Relaxed structures: Pm-3n Mo3Ga(110) on Pnma Sr3GeO(100)

2 cells of Mo3Ga(110) on 1 of Sr3GeO(100), with [1-10] along [001]; the film is strained by +2.1% and +2.0% in the plane and −1.4% along its normal. The learned potential PET-MAD placed the film on the substrate, for up to three pairs of terminations. DFT then relaxed up to 6 Å on each side of the interface, with the rest of the substrate held and the rest of the film rigid, and the same atoms of each slab alone.

The interface (16 Ga, 14 Ge, 48 Mo, 14 O and 42 Sr atoms), relaxed in r2SCAN+rVV10:
134
Lattice="7.1282 0 0 0 10.0686 0 0 0 51.2" pbc="T T F"
Sr 1.279 0.061 6.733
Sr 1.278 4.978 6.731
Sr 3.939 2.519 7.808
O 3.374 0.057 8.029
O 3.373 4.974 8.025
Sr 3.493 7.553 8.061
Ge 0.22 7.553 8.151
Ge 0.11 2.516 8.258
Sr 5.58 5.208 9.482
Sr 5.577 9.895 9.483
Sr 2.047 0.258 10.095
Sr 2.046 4.777 10.093
Ge 3.642 7.553 11.445
O 7.118 0.014 11.583
Sr 6.74 2.518 11.575
O 7.119 5.019 11.582
Sr 0.336 7.552 11.556
Ge 3.582 2.519 11.757
Sr 5.174 5.329 13.179
Sr 5.174 9.774 13.179
Sr 1.61 0.295 13.521
Sr 1.61 4.74 13.521
Ge 7.101 7.551 15.012
O 3.564 0 15.129
Sr 3.969 2.517 15.084
O 3.564 5.034 15.129
Ge 0.027 2.517 15.247
Sr 3.159 7.551 15.174
Sr 5.518 5.329 16.738
Sr 5.518 9.774 16.738
Sr 1.954 0.295 17.079
Sr 1.954 4.74 17.079
Sr 6.723 2.517 18.643
Ge 3.591 7.551 18.57
O 0 0 18.688
O 0 5.034 18.688
Sr 0.405 7.551 18.733
Ge 3.537 2.517 18.805
Sr 5.174 5.329 20.296
Sr 5.174 9.774 20.296
Sr 1.61 0.295 20.638
Sr 1.61 4.74 20.638
Ge 7.101 7.551 22.129
O 3.564 0 22.246
Sr 3.969 2.517 22.201
O 3.564 5.034 22.246
Sr 3.159 7.551 22.291
Ge 0.027 2.517 22.363
Sr 5.518 5.329 23.854
Sr 5.518 9.774 23.854
Sr 1.954 0.295 24.196
Sr 1.954 4.74 24.196
Ge 3.581 7.551 25.67
O 7.099 5.044 25.809
Sr 0.376 7.542 25.836
O 7.101 10.038 25.809
Sr 6.837 2.51 25.868
Ge 3.52 2.512 25.974
Sr 5.074 5.258 27.257
Sr 5.079 9.854 27.259
Sr 1.657 0.108 27.883
Sr 1.653 4.878 27.888
Ge 0.019 2.469 29.149
Ge 0.061 7.508 29.058
O 3.427 5.028 29.681
O 3.424 10.046 29.688
Sr 3.519 2.507 29.792
Sr 3.282 7.54 29.846
Sr 5.957 5.044 30.315
Sr 5.956 9.992 30.318
Mo 2.844 0.064 31.784
Mo 0.234 2.511 31.81
Mo 2.85 5.061 31.786
Mo 0.253 7.549 31.831
Mo 5.016 1.579 32.884
Mo 5.011 4.067 32.929
Mo 5.014 6.614 32.891
Mo 5.005 9.098 32.937
Mo 0.632 0.375 33.289
Mo 2.33 2.906 33.294
Mo 0.632 5.413 33.298
Mo 2.319 7.95 33.291
Ga 3.156 0.369 34.429
Ga 6.908 2.875 34.419
Ga 3.157 5.402 34.427
Ga 6.901 7.912 34.431
Mo 5.956 0.354 35.231
Mo 4.125 2.868 35.228
Mo 5.957 5.381 35.229
Mo 4.123 7.903 35.229
Mo 1.475 1.589 36.096
Mo 1.471 4.102 36.101
Mo 1.477 6.622 36.096
Mo 1.473 9.135 36.104
Mo 4.172 0.339 36.959
Mo 5.91 2.852 36.952
Mo 4.171 5.374 36.959
Mo 5.906 7.885 36.957
Ga 6.82 0.336 37.804
Ga 3.256 2.85 37.806
Ga 6.82 5.37 37.804
Ga 3.256 7.885 37.806
Mo 2.36 0.335 38.657
Mo 0.586 2.853 38.659
Mo 2.36 5.369 38.657
Mo 0.586 7.888 38.659
Mo 5.04 1.594 39.525
Mo 5.037 4.111 39.525
Mo 5.04 6.628 39.525
Mo 5.037 9.146 39.525
Mo 0.598 0.336 40.391
Mo 2.35 2.856 40.392
Mo 0.598 5.371 40.391
Mo 2.35 7.89 40.392
Ga 3.251 0.338 41.223
Ga 6.827 2.854 41.223
Ga 3.251 5.372 41.223
Ga 6.827 7.888 41.223
Mo 5.847 0.335 42.091
Mo 4.23 2.854 42.089
Mo 5.847 5.37 42.091
Mo 4.23 7.888 42.089
Mo 1.472 1.594 42.897
Mo 1.475 4.11 42.897
Mo 1.472 6.628 42.897
Mo 1.475 9.144 42.897
Mo 4.06 0.331 43.777
Mo 6.021 2.855 43.776
Mo 4.06 5.365 43.777
Mo 6.021 7.889 43.776
Ga 6.785 0.335 44.55
Ga 3.295 2.847 44.548
Ga 6.785 5.369 44.55
Ga 3.295 7.881 44.548

The strained slab of Pm-3n Mo3Ga(110) alone (16 Ga and 48 Mo atoms), relaxed in r2SCAN+rVV10:
64
Lattice="7.1282 0 0 0 10.0686 0 0 0 25.6" pbc="T T F"
Mo 2.589 0.101 6.478
Mo 0.335 2.607 6.477
Mo 2.589 5.136 6.478
Mo 0.336 7.641 6.477
Mo 5.009 1.526 7.36
Mo 5.043 4.042 7.36
Mo 5.009 6.56 7.36
Mo 5.043 9.076 7.36
Mo 0.626 0.317 7.894
Mo 2.301 2.833 7.893
Mo 0.626 5.351 7.894
Mo 2.301 7.867 7.893
Ga 3.215 0.3 8.992
Ga 6.839 2.818 8.992
Ga 3.215 5.335 8.992
Ga 6.839 7.852 8.992
Mo 5.939 0.293 9.746
Mo 4.114 2.811 9.746
Mo 5.939 5.327 9.746
Mo 4.114 7.845 9.746
Mo 1.465 1.542 10.647
Mo 1.46 4.059 10.648
Mo 1.465 6.577 10.647
Mo 1.46 9.094 10.648
Mo 4.165 0.284 11.503
Mo 5.888 2.802 11.503
Mo 4.165 5.319 11.503
Mo 5.888 7.837 11.503
Ga 6.808 0.288 12.343
Ga 3.245 2.803 12.345
Ga 6.808 5.323 12.343
Ga 3.245 7.837 12.345
Mo 2.349 0.287 13.196
Mo 0.575 2.806 13.198
Mo 2.349 5.322 13.196
Mo 0.575 7.84 13.198
Mo 5.028 1.546 14.064
Mo 5.026 4.064 14.064
Mo 5.028 6.581 14.064
Mo 5.026 9.098 14.064
Mo 0.586 0.289 14.93
Mo 2.339 2.808 14.931
Mo 0.586 5.323 14.93
Mo 2.339 7.842 14.931
Ga 3.24 0.29 15.762
Ga 6.815 2.806 15.762
Ga 3.24 5.325 15.762
Ga 6.815 7.84 15.762
Mo 5.836 0.288 16.63
Mo 4.218 2.806 16.628
Mo 5.836 5.322 16.63
Mo 4.218 7.84 16.628
Mo 1.461 1.547 17.436
Mo 1.463 4.062 17.436
Mo 1.461 6.581 17.436
Mo 1.463 9.097 17.436
Mo 4.048 0.283 18.316
Mo 6.01 2.807 18.315
Mo 4.048 5.317 18.316
Mo 6.01 7.841 18.315
Ga 6.774 0.287 19.088
Ga 3.284 2.799 19.087
Ga 6.774 5.321 19.088
Ga 3.284 7.833 19.087

The interface (16 Ga, 14 Ge, 48 Mo, 14 O and 42 Sr atoms), relaxed in r2SCAN+rVV10:
134
Lattice="7.1282 0 0 0 10.0686 0 0 0 51.2" pbc="T T F"
Sr 6.179 5.039 6.705
Sr 1.11 0.029 6.761
Sr 3.781 2.507 7.922
O 4.014 5.009 7.937
Sr 3.358 7.479 7.9
O 3.233 10.053 8.011
Ge 0.103 7.492 8.226
Ge 0.01 2.479 8.254
Sr 5.468 9.826 9.521
Sr 1.79 4.812 9.768
Sr 5.325 5.294 9.934
Sr 1.973 0.207 10.098
Ge 3.589 7.576 11.506
Sr 6.764 2.494 11.571
O 0.009 5.019 11.635
Sr 0.384 7.553 11.637
O 7.096 10.065 11.627
Ge 3.527 2.583 11.692
Sr 5.174 5.329 13.214
Sr 5.174 9.774 13.214
Sr 1.61 0.295 13.556
Sr 1.61 4.74 13.556
Ge 7.101 7.551 15.047
Sr 3.969 2.517 15.119
O 3.564 0 15.164
O 3.564 5.034 15.164
Sr 3.159 7.551 15.209
Ge 0.027 2.517 15.282
Sr 5.518 5.329 16.773
Sr 5.518 9.774 16.773
Sr 1.954 0.295 17.114
Sr 1.954 4.74 17.114
Ge 3.591 7.551 18.606
O 0 0 18.723
Sr 6.723 2.517 18.678
O 0 5.034 18.723
Ge 3.537 2.517 18.84
Sr 0.405 7.551 18.768
Sr 5.174 5.329 20.331
Sr 5.174 9.774 20.331
Sr 1.61 0.295 20.673
Sr 1.61 4.74 20.673
Sr 3.969 2.517 22.236
Ge 7.101 7.551 22.164
O 3.564 0 22.281
O 3.564 5.034 22.281
Sr 3.159 7.551 22.326
Ge 0.027 2.517 22.398
Sr 5.518 5.329 23.889
Sr 5.518 9.774 23.889
Sr 1.954 0.295 24.231
Sr 1.954 4.74 24.231
Ge 3.582 7.55 25.702
O 7.099 5.043 25.842
O 7.102 10.037 25.842
Sr 6.837 2.509 25.903
Sr 0.377 7.541 25.872
Ge 3.521 2.511 26.003
Sr 5.073 5.257 27.292
Sr 5.079 9.853 27.294
Sr 1.658 0.105 27.917
Sr 1.653 4.874 27.923
Ge 0.062 7.504 29.09
Ge 0.018 2.465 29.181
O 3.429 5.025 29.712
O 3.426 10.042 29.719
Sr 3.521 2.504 29.826
Sr 3.283 7.536 29.88
Sr 5.958 5.041 30.348
Sr 5.957 9.988 30.351
Mo 2.845 0.06 31.817
Mo 0.235 2.506 31.842
Mo 2.851 5.056 31.819
Mo 0.255 7.544 31.864
Mo 5.017 1.573 32.917
Mo 5.015 6.608 32.924
Mo 5.012 4.061 32.962
Mo 5.007 9.092 32.97
Mo 0.633 0.369 33.322
Mo 2.332 2.9 33.326
Mo 0.633 5.407 33.331
Mo 2.32 7.945 33.324
Ga 3.158 0.363 34.462
Ga 6.909 2.869 34.452
Ga 3.158 5.396 34.46
Ga 6.902 7.907 34.464
Mo 5.957 0.348 35.263
Mo 4.127 2.862 35.261
Mo 5.958 5.375 35.262
Mo 4.124 7.897 35.262
Mo 1.476 1.583 36.129
Mo 1.472 4.096 36.134
Mo 1.478 6.616 36.128
Mo 1.474 9.129 36.136
Mo 4.173 0.333 36.991
Mo 5.911 2.846 36.985
Mo 4.172 5.368 36.992
Mo 5.907 7.879 36.99
Ga 6.821 0.33 37.837
Ga 3.257 2.844 37.838
Ga 6.821 5.364 37.837
Ga 3.257 7.879 37.838
Mo 2.361 0.329 38.69
Mo 0.587 2.847 38.691
Mo 2.361 5.363 38.69
Mo 0.587 7.882 38.691
Mo 5.041 1.588 39.558
Mo 5.039 4.105 39.558
Mo 5.041 6.622 39.558
Mo 5.039 9.14 39.558
Mo 0.599 0.33 40.424
Mo 2.351 2.85 40.425
Mo 0.599 5.364 40.424
Mo 2.351 7.884 40.425
Ga 3.252 0.332 41.256
Ga 6.828 2.848 41.256
Ga 3.252 5.366 41.256
Ga 6.828 7.882 41.256
Mo 5.848 0.329 42.123
Mo 4.231 2.848 42.121
Mo 5.848 5.364 42.123
Mo 4.231 7.882 42.121
Mo 1.474 1.588 42.929
Mo 1.476 4.104 42.93
Mo 1.474 6.622 42.929
Mo 1.476 9.138 42.93
Mo 4.061 0.325 43.81
Mo 6.022 2.849 43.809
Mo 4.061 5.359 43.81
Mo 6.022 7.883 43.809
Ga 6.786 0.329 44.582
Ga 3.296 2.841 44.58
Ga 6.786 5.363 44.582
Ga 3.296 7.875 44.58

The interface (16 Ga, 14 Ge, 48 Mo, 14 O and 42 Sr atoms), relaxed in r2SCAN+rVV10:
134
Lattice="7.1282 0 0 0 10.0686 0 0 0 51.84" pbc="T T F"
Sr 6.179 5.039 6.744
Sr 1.11 0.029 6.8
Sr 3.358 7.479 7.939
Sr 3.781 2.507 7.961
O 4.014 5.009 7.976
O 3.233 10.053 8.049
Ge 0.01 2.479 8.293
Ge 0.103 7.492 8.265
Sr 5.468 9.826 9.56
Sr 1.79 4.812 9.806
Sr 5.325 5.294 9.973
Sr 1.973 0.207 10.136
Ge 3.589 7.576 11.545
Sr 6.764 2.494 11.61
Ge 3.527 2.583 11.731
O 0.009 5.019 11.674
Sr 0.384 7.553 11.676
O 7.096 10.065 11.665
Sr 5.174 5.329 13.253
Sr 5.174 9.774 13.253
Sr 1.61 0.295 13.595
Sr 1.61 4.74 13.595
Ge 7.101 7.551 15.086
O 3.564 0 15.203
Sr 3.969 2.517 15.158
O 3.564 5.034 15.203
Sr 3.159 7.551 15.248
Ge 0.027 2.517 15.321
Sr 5.518 5.329 16.811
Sr 5.518 9.774 16.811
Sr 1.954 0.295 17.153
Sr 1.954 4.74 17.153
Ge 3.591 7.551 18.644
Sr 6.723 2.517 18.717
O 0 0 18.762
O 0 5.034 18.762
Sr 0.405 7.551 18.807
Ge 3.537 2.517 18.879
Sr 5.174 5.329 20.37
Sr 5.174 9.774 20.37
Sr 1.61 0.295 20.712
Sr 1.61 4.74 20.712
Ge 7.101 7.551 22.203
O 3.564 0 22.32
Sr 3.969 2.517 22.275
O 3.564 5.034 22.32
Ge 0.027 2.517 22.437
Sr 3.159 7.551 22.365
Sr 5.518 5.329 23.928
Sr 5.518 9.774 23.928
Sr 1.954 0.295 24.27
Sr 1.954 4.74 24.27
Ge 3.523 7.561 25.643
Ge 3.612 2.522 25.857
Sr 6.908 2.517 25.893
O 7.115 5.058 25.949
Sr 0.369 7.555 25.879
O 7.115 10.047 25.949
Sr 4.864 5.203 27.146
Sr 4.87 9.915 27.162
Sr 1.314 0.074 28.273
Sr 1.309 4.992 28.264
O 3.554 0.012 29.04
O 3.557 5.089 29.032
Sr 3.488 2.554 29.412
Sr 3.356 7.568 29.572
Ge 7.066 7.517 29.813
Ge 7.081 2.475 29.881
Sr 5.259 0.168 30.719
Sr 5.277 5.203 30.709
Ga 1.458 3.686 31.57
Ga 1.38 8.732 31.589
Mo 0.967 1.118 32.331
Mo 0.974 6.14 32.325
Mo 5.93 3.008 32.436
Mo 5.905 8.021 32.438
Mo 3.306 2.257 33.257
Mo 3.307 4.722 33.313
Mo 3.293 7.296 33.257
Mo 3.291 9.756 33.313
Mo 6.074 0.986 33.944
Mo 6.075 6.018 33.941
Mo 0.634 3.49 34.061
Mo 0.618 8.52 34.074
Ga 1.533 0.997 34.96
Ga 5.133 3.501 34.958
Ga 1.533 6.03 34.96
Ga 5.124 8.537 34.958
Mo 4.244 0.967 35.748
Mo 4.243 6 35.748
Mo 2.465 3.523 35.772
Mo 2.46 8.556 35.772
Mo 6.923 2.241 36.646
Mo 6.905 4.75 36.648
Mo 6.922 7.276 36.647
Mo 6.903 9.785 36.65
Mo 2.47 0.979 37.498
Mo 4.24 3.503 37.497
Mo 2.47 6.013 37.498
Mo 4.24 8.537 37.497
Ga 5.137 0.983 38.35
Ga 5.137 6.017 38.35
Ga 1.573 3.497 38.352
Ga 1.573 8.532 38.352
Mo 0.677 0.982 39.203
Mo 6.031 3.5 39.205
Mo 0.677 6.016 39.203
Mo 6.031 8.535 39.205
Mo 3.345 2.244 40.057
Mo 3.344 4.755 40.057
Mo 3.345 7.278 40.057
Mo 3.344 9.789 40.057
Mo 6.047 0.983 40.916
Mo 6.047 6.017 40.916
Mo 0.685 3.504 40.954
Mo 0.685 8.538 40.954
Ga 5.119 3.501 41.732
Ga 5.119 8.535 41.732
Ga 1.56 0.986 41.756
Ga 1.56 6.02 41.756
Mo 4.158 0.982 42.633
Mo 4.158 6.016 42.633
Mo 2.515 3.5 42.782
Mo 2.515 8.534 42.782
Mo 6.864 2.215 43.392
Mo 6.871 4.785 43.39
Mo 6.864 7.249 43.392
Mo 6.871 9.82 43.39
Mo 2.436 0.973 44.242
Mo 2.436 6.007 44.242
Mo 4.434 3.49 44.276
Mo 4.434 8.524 44.276
Ga 5.093 0.972 45.131
Ga 5.093 6.006 45.131

The strained slab of Pm-3n Mo3Ga(110) alone (16 Ga and 48 Mo atoms), relaxed in r2SCAN+rVV10:
64
Lattice="7.1282 0 0 0 10.0686 0 0 0 26.88" pbc="T T F"
Ga 1.501 3.497 6.682
Ga 1.501 8.531 6.683
Mo 0.831 0.979 7.486
Mo 6.008 3.478 7.516
Mo 0.831 6.013 7.486
Mo 6.007 8.512 7.516
Mo 3.271 2.278 8.394
Mo 3.27 4.725 8.393
Mo 3.271 7.313 8.394
Mo 3.27 9.759 8.393
Mo 6.041 0.99 8.982
Mo 6.041 6.024 8.982
Mo 0.58 3.502 9.173
Mo 0.58 8.536 9.173
Ga 1.515 0.985 10.05
Ga 5.11 3.505 10.026
Ga 1.515 6.019 10.05
Ga 5.11 8.539 10.026
Mo 4.227 0.986 10.837
Mo 4.227 6.02 10.837
Mo 2.458 3.503 10.879
Mo 2.458 8.538 10.879
Mo 6.894 2.243 11.733
Mo 6.894 4.76 11.733
Mo 6.894 7.277 11.733
Mo 6.895 9.794 11.734
Mo 2.455 0.981 12.587
Mo 4.225 3.504 12.587
Mo 2.455 6.015 12.587
Mo 4.225 8.539 12.587
Ga 5.122 0.985 13.439
Ga 1.558 3.499 13.441
Ga 5.122 6.019 13.439
Ga 1.558 8.533 13.441
Mo 0.663 0.984 14.293
Mo 6.016 3.502 14.294
Mo 0.663 6.018 14.293
Mo 6.016 8.536 14.294
Mo 3.331 2.245 15.147
Mo 3.329 4.756 15.146
Mo 3.331 7.28 15.147
Mo 3.329 9.79 15.146
Mo 6.032 0.985 16.006
Mo 0.671 3.505 16.044
Mo 6.032 6.019 16.006
Mo 0.671 8.54 16.044
Ga 1.545 0.987 16.845
Ga 5.104 3.502 16.822
Ga 1.545 6.021 16.845
Ga 5.104 8.537 16.822
Mo 4.143 0.983 17.723
Mo 4.143 6.017 17.723
Mo 2.5 3.502 17.872
Mo 2.5 8.536 17.872
Mo 6.849 2.216 18.482
Mo 6.856 4.787 18.48
Mo 6.849 7.251 18.482
Mo 6.856 9.821 18.48
Mo 2.422 0.974 19.331
Mo 2.422 6.008 19.331
Mo 4.42 3.492 19.366
Mo 4.42 8.526 19.366
Ga 5.079 0.973 20.22
Ga 5.079 6.008 20.22
